Relaxed structures from a DFT study of the aqueous equilibrium [Mo(H2O)6]³⁺ ⇌ [Mo(OH)(H2O)5]²⁺ + H⁺

They can include metastable forms and fragments. Learned potentials proposed many of the starting structures.

A dissolved species (12 H, 1 Mo and 6 O atoms, charge +3, quartet), relaxed in B3LYP-D4 in a continuum of water:
19
pbc="F F F"
Mo -0.044 0.044 -0.054
O -1.406 -0.507 -1.603
O -0.178 2.066 -0.727
O 1.319 0.6 1.491
O -1.657 0.417 1.292
O 0.026 -1.999 0.558
O 1.563 -0.248 -1.427
H 2.44 -0.482 -1.075
H -0.288 -2.226 1.451
H -0.488 2.745 -0.103
H -2.03 0.168 -1.925
H -2.492 -0.066 1.156
H 1.897 -0.091 1.861
H 0.847 -2.502 0.41
H 0.588 2.44 -1.198
H -1.469 0.394 2.248
H 1.873 1.389 1.355
H -1.911 -1.334 -1.502
H 1.411 -0.808 -2.209

A dissolved species (12 H, 1 Mo and 6 O atoms, charge +3, quartet), relaxed in B3LYP-D4 in a continuum of water:
19
pbc="F F F"
Mo 0 0.001 -0.001
O 0.567 -2.054 -0.122
O 1.793 0.48 1.052
O -1.793 -0.48 -1.054
O 0.943 0.414 -1.869
O -0.566 2.055 0.118
O -0.946 -0.414 1.866
H 1.323 -2.294 -0.687
H 0.658 -2.56 0.705
H 2.141 1.387 0.982
H 2.554 -0.123 0.972
H -2.14 -1.388 -0.986
H -2.556 0.122 -0.976
H 0.604 -0.028 -2.668
H 1.915 0.383 -1.917
H -1.304 2.299 0.706
H -0.688 2.551 -0.711
H -1.916 -0.351 1.921
H -0.586 0 2.67

A dissolved species (12 H, 1 Mo and 6 O atoms, charge +3, quartet), relaxed in B3LYP-D4 in a continuum of water:
19
pbc="F F F"
Mo -0.066 0.058 -0.044
O 0.074 -2.057 -0.291
O -2.184 -0.073 0.195
O -0.218 2.183 0.111
O 0.136 -0.122 2.072
O 2.043 0.276 -0.28
O -0.358 0.231 -2.153
H 0.475 0.64 2.575
H -2.536 -0.509 0.992
H 2.443 0.029 -1.134
H -0.634 -2.615 0.079
H -0.123 1.071 -2.587
H -0.986 2.559 0.579
H 0.566 -0.917 2.436
H 0.918 -2.496 -0.086
H 2.626 -0.073 0.418
H -0.027 -0.486 -2.724
H 0.565 2.684 0.401
H -2.716 -0.384 -0.559

A dissolved species (12 H, 1 Mo and 6 O atoms, charge +3, quartet), relaxed in B3LYP-D4 in a continuum of water:
19
pbc="F F F"
Mo 0 -0.001 0.005
O -1.557 0.127 1.461
O 1.628 -0.095 -1.376
O -1.214 0.805 -1.556
O 0.585 1.997 0.485
O -0.694 -1.964 -0.477
O 1.257 -0.868 1.498
H -0.988 -2.144 -1.388
H 2.276 -0.816 -1.281
H 0.951 -0.824 2.422
H -2.026 0.332 -1.812
H 0.573 2.276 1.418
H -2.29 -0.51 1.392
H 2.203 -0.636 1.503
H -1.448 1.749 -1.5
H 1.417 -0.03 -2.325
H 1.422 2.322 0.106
H -0.136 -2.717 -0.21
H -1.958 0.998 1.638

A dissolved species with 12 outer waters (36 H, 1 Mo and 18 O atoms, charge +3, quartet), relaxed in B3LYP-D4 in a continuum of water:
55
pbc="F F F"
Mo 0.215 -0.556 -0.342
O 0.185 -2.613 0.281
O -1.931 -0.432 -0.173
O 0.277 1.493 -0.937
O 0.401 0.043 1.728
O 2.322 -0.793 -0.521
O 0.024 -1.178 -2.367
H 1.137 0.702 1.9
H -2.195 0.088 0.642
H 2.834 -0.208 -1.137
H -0.723 -3.013 0.269
H -0.236 -0.446 -2.984
H -0.509 2.054 -0.636
H 0.615 -0.739 2.296
H 0.569 -2.731 1.187
H 2.846 -0.869 0.325
H -0.575 -1.968 -2.55
H 1.113 1.999 -0.732
H -2.374 0.033 -0.943
O -4.007 0.921 3.996
H -3.797 1.488 4.756
H -4.101 0.033 4.376
O 3.556 -0.905 1.845
H 3.372 0.034 2.085
H 4.516 -1.026 1.911
O -1.876 2.819 -0.228
H -2.085 2.366 0.62
H -2.46 2.381 -0.881
O -2.974 1.018 -2.137
H -2.286 1.077 -2.839
H -3.81 0.814 -2.583
O 1.355 -2.304 2.688
H 1.348 -2.779 3.532
H 2.275 -1.982 2.542
O 3.752 0.854 -2.114
H 4.704 0.664 -2.147
H 3.469 0.914 -3.041
O -1.497 -3.298 -2.73
H -2.2 -3.182 -3.388
H -1.959 -3.372 -1.862
O 2.61 2.664 -0.417
H 2.742 3.601 -0.625
H 3.166 2.152 -1.052
O -2.21 1.117 1.947
H -2.823 1.021 2.717
H -1.317 0.853 2.244
O -0.638 1.124 -3.578
H -0.147 1.574 -2.861
H -0.335 1.511 -4.414
O -2.4 -3.171 -0.134
H -3.077 -3.615 0.398
H -2.554 -2.205 -0.051
O 2.506 1.61 2.086
H 2.558 2.265 2.798
H 2.629 2.101 1.236

A dissolved species with 12 outer waters (36 H, 1 Mo and 18 O atoms, charge +3, quartet), relaxed in B3LYP-D4 in a continuum of water:
55
pbc="F F F"
Mo -0.347 0.326 -0.826
O -0.205 -1.792 -0.905
O -2.47 0.156 -0.862
O -0.59 2.468 -0.851
O -0.356 0.353 1.313
O 1.804 0.557 -0.806
O -0.309 0.271 -2.969
H -0.086 1.212 1.748
H -2.837 -0.195 -0.01
H 2.174 0.35 -1.702
H -0.603 -2.314 -0.154
H -0.564 1.147 -3.379
H -1.271 2.79 -0.182
H 0.142 -0.393 1.77
H 0.674 -2.195 -1.145
H 2.269 -0.075 -0.177
H 0.586 0.017 -3.31
H 0.257 2.928 -0.604
H -2.838 -0.407 -1.606
O -1.325 -2.987 1.201
H -2.054 -2.364 1.426
H -1.715 -3.873 1.158
O -2.148 3.297 1.109
H -2.808 2.629 1.353
H -1.414 3.177 1.75
O 0.838 -1.734 2.374
H 0.911 -1.783 3.36
H 0.155 -2.385 2.1
O 1.049 -1.876 5.09
H 1.961 -1.773 5.408
H 0.551 -1.182 5.551
O 0.298 2.729 2.315
H 0.965 3.039 1.661
H 0.704 2.817 3.191
O -3.375 -1.287 -2.889
H -4.237 -1.706 -2.733
H -2.769 -2.027 -3.059
O 2.274 -0.486 -3.252
H 2.96 -0.389 -3.929
H 2.385 -1.379 -2.85
O -2.907 -0.764 1.624
H -2.126 -0.227 1.871
H -3.611 -0.539 2.252
O 1.815 3.218 0.067
H 2.435 3.892 -0.252
H 2.15 2.351 -0.245
O 2.242 -2.643 -1.557
H 2.463 -3.583 -1.635
H 2.68 -2.315 -0.736
O 2.914 -1.294 0.717
H 3.752 -1.157 1.183
H 2.234 -1.52 1.405
O -1.138 2.705 -3.609
H -0.54 3.293 -4.097
H -1 2.922 -2.663

A dissolved species with 12 outer waters (36 H, 1 Mo and 18 O atoms, charge +3, quartet), relaxed in B3LYP-D4 in a continuum of water:
55
pbc="F F F"
Mo -0.746 0.902 0.524
O -1.225 -0.943 -0.452
O -2.778 0.983 1.216
O -0.308 2.762 1.496
O -0.203 -0.162 2.317
O 1.258 0.896 -0.175
O -1.259 2.045 -1.229
H 0.263 0.454 2.938
H -3.225 0.1 1.157
H 1.466 0.393 -1.017
H -2.01 -1.392 -0.042
H -0.698 2.86 -1.293
H 0.37 2.65 2.213
H 0.455 -0.908 2.149
H -0.477 -1.615 -0.533
H 1.98 0.715 0.486
H -1.162 1.511 -2.066
H 0.02 3.435 0.849
H -3.33 1.634 0.695
O -3.368 -1.641 0.994
H -3.055 -1.882 1.906
H -4.18 -2.141 0.824
O 0.547 -5.022 -1.708
H 1.373 -5.424 -2.021
H -0.052 -5.074 -2.47
O 3.037 0.339 1.748
H 3.992 0.32 1.585
H 2.747 -0.598 1.851
O -3.859 2.81 -0.381
H -4.614 2.545 -0.929
H -3.071 2.686 -0.949
O 0.87 -2.489 -0.738
H 0.771 -3.393 -1.129
H 1.297 -1.916 -1.419
O -0.997 0.154 -3.076
H -1.56 0.037 -3.857
H -1.328 -0.47 -2.4
O 3.773 -0.066 -4.055
H 4.332 0.683 -3.795
H 4.378 -0.825 -4.077
O 0.28 4.212 -0.732
H 1.199 4.225 -1.046
H -0.054 5.112 -0.875
O 1.362 1.792 3.357
H 2.149 1.387 2.924
H 1.636 2.082 4.24
O 1.611 -1.989 1.791
H 1.409 -2.284 0.863
H 1.674 -2.789 2.334
O 1.636 -0.473 -2.398
H 2.403 -0.315 -3.001
H 0.818 -0.257 -2.894
O -2.237 -1.808 3.432
H -1.503 -1.218 3.155
H -1.808 -2.63 3.714

A dissolved species with 12 outer waters (36 H, 1 Mo and 18 O atoms, charge +3, quartet), relaxed in B3LYP-D4 in a continuum of water:
55
pbc="F F F"
Mo -1.145 -0.028 -0.081
O -0.974 -2.082 -0.663
O -3.283 -0.239 -0.211
O -1.311 2.045 0.452
O -1.278 -0.57 1.986
O 0.949 0.209 0.058
O -1.021 0.632 -2.133
H -1.12 0.235 2.547
H -3.564 -1.186 -0.186
H 1.531 -0.345 -0.543
H -1.79 -2.612 -0.473
H -0.538 1.505 -2.18
H -0.97 2.196 1.377
H -0.58 -1.229 2.268
H -0.171 -2.58 -0.337
H 1.371 0.269 0.958
H -0.558 -0.029 -2.717
H -0.79 2.607 -0.175
H -3.648 0.16 -1.053
O 1.881 0.345 2.553
H 1.643 -0.583 2.784
H 2.827 0.442 2.737
O -0.454 1.814 2.953
H -0.62 2.334 3.776
H 0.474 1.499 2.978
O 2.733 2.631 -0.992
H 2.578 2.163 -0.156
H 3.228 1.982 -1.541
O 0.132 2.977 -1.671
H 1.109 2.898 -1.498
H 0.004 3.792 -2.179
O 2.375 -1.26 -1.603
H 3.083 -0.662 -1.933
H 1.728 -1.354 -2.337
O 1.333 -3.134 0.142
H 1.552 -4.062 -0.036
H 1.923 -2.594 -0.432
O -3.801 0.993 -2.503
H -4.219 0.496 -3.224
H -2.838 0.937 -2.671
O 4.151 0.687 -2.448
H 5.082 0.617 -2.179
H 4.18 0.811 -3.411
O 0.765 -2.154 2.635
H 1.041 -2.605 1.801
H 0.704 -2.841 3.316
O 0.15 -1.481 -3.25
H 0.015 -1.837 -4.141
H -0.352 -2.057 -2.642
O -1.033 3.273 5.194
H -0.479 4.063 5.304
H -0.926 2.783 6.025
O -3.462 -2.981 -0.143
H -3.956 -3.485 -0.809
H -3.663 -3.408 0.706

A dissolved species with 12 outer waters (36 H, 1 Mo and 18 O atoms, charge +3, quartet), relaxed in B3LYP-D4 in a continuum of water:
55
pbc="F F F"
Mo -0.337 -0.011 -0.639
O -0.579 -2.113 -0.295
O -2.389 0.454 -0.112
O -0.012 2.058 -1.081
O 0.102 0.287 1.426
O 1.671 -0.337 -1.213
O -1.011 -0.424 -2.661
H 0.049 1.227 1.763
H -2.609 0.101 0.795
H 1.992 -1.255 -1.422
H -1.477 -2.433 0.007
H -1.973 -0.647 -2.633
H -0.764 2.626 -0.772
H 0.929 -0.141 1.796
H 0.136 -2.568 0.231
H 2.384 0.095 -0.636
H -0.584 -1.254 -2.998
H 0.797 2.451 -0.633
H -3.028 0.027 -0.741
O 2.283 -0.96 2.242
H 2.421 -1.131 3.186
H 2.133 -1.84 1.815
O 1.601 -3.177 0.81
H 1.613 -4.077 1.171
H 2.069 -3.217 -0.058
O 3.427 0.764 0.365
H 2.983 1.639 0.477
H 3.188 0.243 1.161
O 2.483 -2.845 -1.75
H 3.316 -2.997 -2.223
H 1.753 -3.071 -2.37
O 1.952 3.063 0.38
H 2.336 3.953 0.185
H 1.361 3.167 1.157
O 0.027 -2.92 -2.935
H -0.441 -3.609 -3.431
H -0.327 -2.951 -2.022
O -0.162 2.84 2.147
H -0.373 3.081 3.062
H -0.932 3.115 1.597
O 3.061 5.486 -0.255
H 2.492 6.249 -0.063
H 3.879 5.665 0.236
O -3.58 -1.135 -1.885
H -3.571 -1.864 -1.227
H -4.469 -1.118 -2.27
O -2.09 3.208 0.207
H -2.735 3.891 -0.03
H -2.546 2.345 0.128
O -3.054 -2.705 0.404
H -3.078 -2.135 1.203
H -3.296 -3.597 0.698
O -2.517 -0.691 2.282
H -2.937 -0.302 3.064
H -1.56 -0.509 2.365

A dissolved species with 12 outer waters (36 H, 1 Mo and 18 O atoms, charge +3, quartet), relaxed in B3LYP-D4 in a continuum of water:
55
pbc="F F F"
Mo -0.197 0.685 0.099
O -0.612 -1.321 -0.528
O -2.308 1.116 0.11
O 0.243 2.681 0.751
O -0.334 0.044 2.162
O 1.9 0.369 0.051
O -0.053 1.342 -1.915
H 0.015 0.75 2.763
H -2.761 0.677 0.879
H 2.256 -0.33 -0.572
H -1.532 -1.667 -0.338
H -0.699 2.036 -2.252
H -0.518 3.307 0.633
H 0.217 -0.771 2.371
H 0.041 -2.021 -0.239
H 2.379 0.304 0.922
H 0.035 0.612 -2.579
H 0.539 2.707 1.697
H -2.779 0.769 -0.711
O -3.097 -0.407 2.171
H -2.173 -0.354 2.495
H -3.672 -0.195 2.922
O -1.662 3.288 -2.645
H -2.502 2.995 -3.032
H -1.898 3.649 -1.76
O 2.634 -1.509 -1.66
H 1.984 -1.388 -2.385
H 3.535 -1.542 -2.065
O 1.311 -1.968 2.64
H 1.146 -2.62 3.338
H 1.376 -2.47 1.789
O -3.543 -0.053 -1.899
H -2.959 -0.167 -2.664
H -3.515 -0.913 -1.425
O 1.324 -3.021 0.14
H 1.24 -3.963 -0.07
H 1.952 -2.634 -0.523
O -3.107 -2.072 -0.024
H -3.263 -1.635 0.845
H -3.333 -3.008 0.09
O 1.081 2.079 3.241
H 1.908 1.552 3.141
H 1.132 2.535 4.093
O 2.957 0.213 2.505
H 3.909 0.107 2.653
H 2.538 -0.652 2.726
O 0.321 -1.004 -3.167
H -0.21 -1.39 -2.441
H -0.045 -1.356 -3.992
O -2.055 3.874 0.041
H -2.464 2.994 0.191
H -2.617 4.523 0.492
O 5.173 -1.623 -2.653
H 5.451 -0.818 -3.118
H 5.308 -2.335 -3.299
